Relaxed crystal structures

ScV4Pt5 (P4/m), relaxed in PBEsol:
{"group": "P4/m", "cell": {"a": 6.08, "c": 3.889}, "sites": [["Sc", "1a", 0, 0, 0], ["V", "4j", 0.4226, 0.2079, 0], ["Pt", "1d", 0.5, 0.5, 0.5], ["Pt", "4k", 0.1031, 0.3053, 0.5]]}

Sc2V5Co6Sb7 (I-4m2), relaxed in PBEsol:
{"group": "I-4m2", "cell": {"a": 4.081, "c": 40.729}, "sites": [["V", "2a", 0, 0, 0], ["V", "4e", 0, 0, 0.4302], ["V", "4e", 0, 0, 0.1409], ["Sc", "4e", 0, 0, 0.2824], ["Sb", "2b", 0, 0, 0.5], ["Sb", "4e", 0, 0, 0.0706], ["Sb", "4e", 0, 0, 0.3597], ["Sb", "4e", 0, 0, 0.2107], ["Co", "4f", 0, 0.5, 0.0357], ["Co", "4f", 0, 0.5, 0.8941], ["Co", "4f", 0, 0.5, 0.1728]]}

Sc2V5Fe4Ni2Sb7 (I-4m2), relaxed in PBEsol:
{"group": "I-4m2", "cell": {"a": 4.071, "c": 40.907}, "sites": [["V", "2a", 0, 0, 0], ["V", "4e", 0, 0, 0.4303], ["V", "4e", 0, 0, 0.1383], ["Sc", "4e", 0, 0, 0.281], ["Sb", "2b", 0, 0, 0.5], ["Sb", "4e", 0, 0, 0.0694], ["Sb", "4e", 0, 0, 0.36], ["Sb", "4e", 0, 0, 0.2103], ["Fe", "4f", 0, 0.5, 0.0349], ["Fe", "4f", 0, 0.5, 0.8952], ["Ni", "4f", 0, 0.5, 0.1735]]}

Sc2V5Co6Sn2Sb5 (I-4m2), relaxed in r2SCAN:
{"group": "I-4m2", "cell": {"a": 4.113, "c": 41.039}, "sites": [["V", "2a", 0, 0, 0], ["V", "4e", 0, 0, 0.4295], ["V", "4e", 0, 0, 0.1406], ["Sc", "4e", 0, 0, 0.2831], ["Sb", "2b", 0, 0, 0.5], ["Sn", "4e", 0, 0, 0.0701], ["Sb", "4e", 0, 0, 0.3594], ["Sb", "4e", 0, 0, 0.2106], ["Co", "4f", 0, 0.5, 0.0332], ["Co", "4f", 0, 0.5, 0.8932], ["Co", "4f", 0, 0.5, 0.1729]]}
